Relaxed structures: I-42d CuBSe2(110) on R-3m RbLuSe2(10-14)

3 cells of CuBSe2(110) on 3 of RbLuSe2(10-14), with [001] along [3-2-1-1]; the film is strained by +4.6% and +0.7% in the plane and −1.7% along its normal. The learned potential PET-MAD placed the film on the substrate, for up to three pairs of terminations. DFT then relaxed up to 6 Å on each side of the interface, with the rest of the substrate held and the rest of the film rigid, and the same atoms of each slab alone.

The interface (30 B, 30 Cu, 18 Lu, 18 Rb and 96 Se atoms), relaxed in r2SCAN+rVV10:
192
Lattice="4.111 9.2073 0 -12.3329 0 0 0 0 50.4" pbc="T T F"
Se -8.219 2.718 7.548
Se -4.108 2.718 7.548
Se 0.003 2.718 7.548
Rb -6.159 9.156 7.53
Rb -2.048 9.156 7.53
Rb 2.063 9.156 7.53
Se -8.22 6.46 8.02
Se -4.109 6.46 8.02
Se 0.002 6.46 8.02
Lu -10.277 4.482 8.068
Lu -6.166 4.482 8.068
Lu -2.055 4.482 8.068
Rb -8.22 1.831 10.818
Rb -4.109 1.831 10.818
Rb 0.002 1.831 10.818
Se -10.276 4.546 10.759
Se -6.165 4.546 10.759
Se -2.054 4.546 10.759
Lu -8.223 6.516 10.844
Lu -4.112 6.516 10.844
Lu -0.001 6.516 10.844
Se -6.167 8.411 11.06
Se -2.056 8.411 11.06
Se 2.055 8.411 11.06
Se -8.222 6.386 13.689
Se -4.111 6.386 13.689
Se 0 6.386 13.689
Rb -10.277 3.701 13.92
Rb -6.166 3.701 13.92
Rb -2.055 3.701 13.92
Lu -6.166 8.305 13.92
Lu -2.055 8.305 13.92
Lu 2.055 8.305 13.92
Se -8.222 1.016 14.15
Se -4.111 1.016 14.15
Se 0 1.016 14.15
Se -6.166 8.222 16.74
Se -2.055 8.222 16.74
Se 2.055 8.222 16.74
Lu -8.222 0.933 16.97
Lu -4.111 0.933 16.97
Lu 0 0.933 16.97
Rb -8.222 5.536 16.97
Rb -4.111 5.536 16.97
Rb 0 5.536 16.97
Se -10.277 2.851 17.201
Se -6.166 2.851 17.201
Se -2.055 2.851 17.201
Se -8.198 0.845 19.801
Se -0.029 0.843 19.778
Se -4.098 0.853 19.803
Lu -10.274 2.714 19.968
Lu -6.158 2.752 20
Lu -2.059 2.771 20.027
Rb -6.162 7.404 19.995
Rb -2.057 7.437 20.149
Rb 2.07 7.374 20.138
Se -8.241 4.656 20.181
Se -4.08 4.727 20.206
Se 0.004 4.708 20.228
Se -10.296 2.552 22.689
Se -6.108 2.707 22.798
Se -2.095 2.783 22.834
Lu 0.115 4.444 22.946
Lu -8.2 4.534 22.913
Lu -4.191 4.666 22.956
Se -6.231 6.439 23.122
Rb -4.045 0.145 23.219
Rb 4.079 9.176 23.154
Se 2.101 6.277 23.518
Se -1.683 6.57 23.584
Rb -8.232 0.087 23.709
Se -8.954 3.11 25.636
Cu 1.932 5.107 25.638
B -1.841 6.083 25.572
Se -3.795 5.68 25.73
Se -2.109 0.019 25.834
Se -0.482 4.549 26.001
Se -6.069 1.553 26.173
Se -7.468 7.689 26.225
Cu -3.705 1.621 26.39
Cu -5.08 7.479 26.467
B -7.304 3.166 26.637
B -0.389 0.139 26.685
Se -1.18 7.659 27.367
Se 0.399 1.683 27.651
Cu -9.45 2 27.695
Se -6.602 4.671 27.722
Cu 1.16 7.998 27.728
B -6.235 0.247 27.779
B -0.786 3.434 27.777
Cu -4.224 4.979 27.901
Se 2.545 6.018 27.915
B -7.746 6.453 27.877
Se -2.849 3.024 28.027
Se -4.239 9.088 27.951
Se -5.588 1.38 29.471
Se -0.153 4.545 29.454
Cu -1.455 6.567 29.491
Se -7.019 7.585 29.513
Cu -0.128 0.358 29.588
B 1.902 4.977 29.607
B -4.948 8.038 29.641
B -3.533 1.873 29.653
Cu -6.952 3.32 29.66
Se -2.506 0.031 29.764
Se -9.358 3.142 29.798
Se -3.85 6.236 29.818
Se -8.672 0.052 31.297
Se -3.191 3.121 31.297
Se 2.291 6.19 31.297
Cu -6.296 0.342 31.456
B -9.72 1.89 31.458
Cu -0.815 3.411 31.456
B -4.239 4.959 31.458
Cu -7.667 6.481 31.456
B 1.243 8.028 31.458
Se 0.547 1.445 31.619
Se -6.304 4.514 31.619
Se -0.823 7.583 31.619
Se -9.046 2.982 33.128
Se -3.564 6.051 33.128
Se 1.917 9.12 33.128
B -0.128 0.355 33.291
Cu -3.558 1.881 33.292
B -6.98 3.425 33.291
Cu 1.924 4.95 33.292
B -1.499 6.494 33.291
Cu -4.928 8.019 33.292
Se -5.932 1.586 33.449
Se -0.451 4.655 33.449
Se -7.303 7.724 33.449
Se 0.235 1.587 34.962
Se -6.616 4.656 34.962
Se -1.135 7.725 34.962
B -6.294 0.355 35.123
Cu -9.722 1.877 35.121
B -0.813 3.425 35.123
Cu -4.241 4.946 35.121
B -7.664 6.494 35.123
Cu 1.24 8.015 35.121
Se -2.878 2.979 35.283
Se 2.603 6.048 35.283
Se -4.249 9.118 35.283
Se -5.62 1.447 36.793
Se -0.139 4.516 36.793
Se -6.99 7.585 36.793
Cu -0.132 0.346 36.956
B -3.554 1.89 36.955
Cu -6.984 3.415 36.956
B 1.927 4.959 36.955
Cu -1.502 6.484 36.956
B -4.925 8.028 36.955
Se -2.507 0.051 37.113
Se -9.358 3.12 37.113
Se -3.877 6.189 37.113
Se -8.66 0.068 38.637
Se -3.179 3.137 38.637
Se 2.302 6.207 38.637
Cu -6.271 0.324 38.792
B -9.728 1.901 38.777
Cu -0.79 3.393 38.792
B -4.247 4.97 38.777
Cu -7.641 6.462 38.792
B 1.235 8.04 38.777
Se 0.551 1.414 38.934
Se -6.3 4.483 38.934
Se -0.819 7.552 38.934
Se -9.057 2.999 40.432
Se -3.576 6.068 40.432
Se 1.905 9.137 40.432
B -0.129 0.288 40.615
B -6.981 3.357 40.615
B -1.5 6.426 40.615
Se -5.846 1.556 40.815
Cu -3.388 2.055 40.771
Se -0.365 4.625 40.815
Cu 2.094 5.125 40.771
Se -7.217 7.695 40.815
Cu -4.758 8.194 40.771
B -6.594 0.055 41.947
B -1.113 3.125 41.947
B -7.965 6.194 41.947
Cu -9.822 1.468 42.016
Cu -4.341 4.537 42.016
Cu 1.141 7.607 42.016
Se 0.115 1.479 42.293
Se -6.737 4.548 42.293
Se -1.256 7.617 42.293
Se -2.79 3.02 42.886
Se 2.691 6.089 42.886
Se -4.16 9.158 42.886

The strained slab of I-42d CuBSe2(110) alone (30 B, 30 Cu and 60 Se atoms), relaxed in r2SCAN+rVV10:
120
Lattice="4.111 9.2073 0 -12.3329 0 0 0 0 30.72" pbc="T T F"
Se -8.96 3.014 6.654
Se -3.479 6.082 6.655
Se 2.003 9.151 6.657
Se -6.069 1.468 7.286
Se -0.588 4.538 7.286
Se -7.439 7.606 7.284
Cu -3.66 1.455 7.528
Cu 1.821 4.525 7.528
Cu -5.031 7.594 7.527
B -0.465 0.03 7.678
B -7.319 3.099 7.678
B -1.838 6.169 7.677
Se 0.327 1.555 8.759
Cu -9.514 2.047 8.757
Se -6.526 4.625 8.758
Cu -4.035 5.114 8.758
Se -1.044 7.693 8.759
Cu 1.445 8.183 8.758
B -6.282 0.272 8.961
B -0.8 3.341 8.961
B -7.652 6.411 8.961
Se -2.877 2.976 9.134
Se 2.604 6.045 9.135
Se -4.248 9.114 9.134
Se -5.616 1.402 10.635
Se -0.135 4.471 10.635
Se -6.987 7.54 10.635
Cu -0.106 0.306 10.766
B -3.564 1.887 10.789
Cu -6.958 3.375 10.766
B 1.917 4.957 10.789
Cu -1.477 6.444 10.766
B -4.934 8.026 10.789
Se -2.502 0.048 10.925
Se -9.353 3.118 10.925
Se -3.872 6.186 10.924
Se -8.67 0.036 12.452
Se -3.189 3.105 12.452
Se 2.293 6.174 12.452
Cu -6.294 0.326 12.611
B -9.718 1.874 12.612
Cu -0.813 3.395 12.611
B -4.237 4.943 12.612
Cu -7.665 6.464 12.611
B 1.245 8.012 12.612
Se 0.549 1.429 12.774
Se -6.302 4.498 12.774
Se -0.821 7.567 12.774
Se -9.044 2.965 14.283
Se -3.562 6.034 14.283
Se 1.919 9.103 14.283
B -0.126 0.339 14.445
Cu -3.556 1.864 14.446
B -6.978 3.408 14.445
Cu 1.926 4.933 14.446
B -1.497 6.477 14.445
Cu -4.926 8.002 14.446
Se -5.93 1.569 14.603
Se -0.449 4.639 14.603
Se -7.301 7.708 14.603
Se 0.237 1.57 16.117
Se -6.615 4.64 16.117
Se -1.133 7.709 16.117
B -6.292 0.339 16.277
Cu -9.72 1.861 16.276
B -0.811 3.408 16.277
Cu -4.239 4.93 16.276
B -7.663 6.477 16.277
Cu 1.242 7.999 16.276
Se -2.877 2.963 16.438
Se 2.605 6.032 16.438
Se -4.247 9.101 16.438
Se -5.618 1.431 17.947
Se -0.137 4.5 17.947
Se -6.988 7.569 17.947
Cu -0.13 0.33 18.111
B -3.552 1.874 18.11
Cu -6.982 3.399 18.111
B 1.929 4.943 18.11
Cu -1.5 6.468 18.111
B -4.923 8.012 18.11
Se -2.505 0.035 18.268
Se -9.356 3.104 18.268
Se -3.875 6.173 18.268
Se -8.658 0.052 19.791
Se -3.177 3.121 19.791
Se 2.304 6.19 19.791
Cu -6.269 0.308 19.946
B -9.726 1.885 19.931
Cu -0.788 3.377 19.946
B -4.245 4.954 19.931
Cu -7.639 6.446 19.946
B 1.236 8.023 19.931
Se 0.553 1.398 20.089
Se -6.298 4.467 20.089
Se -0.817 7.536 20.089
Se -9.055 2.983 21.587
Se -3.574 6.052 21.587
Se 1.907 9.121 21.587
B -0.127 0.271 21.77
B -6.979 3.341 21.77
B -1.498 6.41 21.77
Cu -3.386 2.039 21.925
Cu 2.095 5.108 21.925
Cu -4.756 8.177 21.925
Se -5.845 1.54 21.97
Se -0.363 4.609 21.97
Se -7.215 7.678 21.97
B -6.592 0.039 23.102
B -1.111 3.108 23.102
B -7.963 6.177 23.102
Cu -9.82 1.452 23.171
Cu -4.339 4.521 23.171
Cu 1.142 7.59 23.171
Se 0.117 1.462 23.448
Se -6.735 4.532 23.448
Se -1.254 7.601 23.448
Se -2.788 3.003 24.041
Se 2.693 6.072 24.041
Se -4.158 9.142 24.041
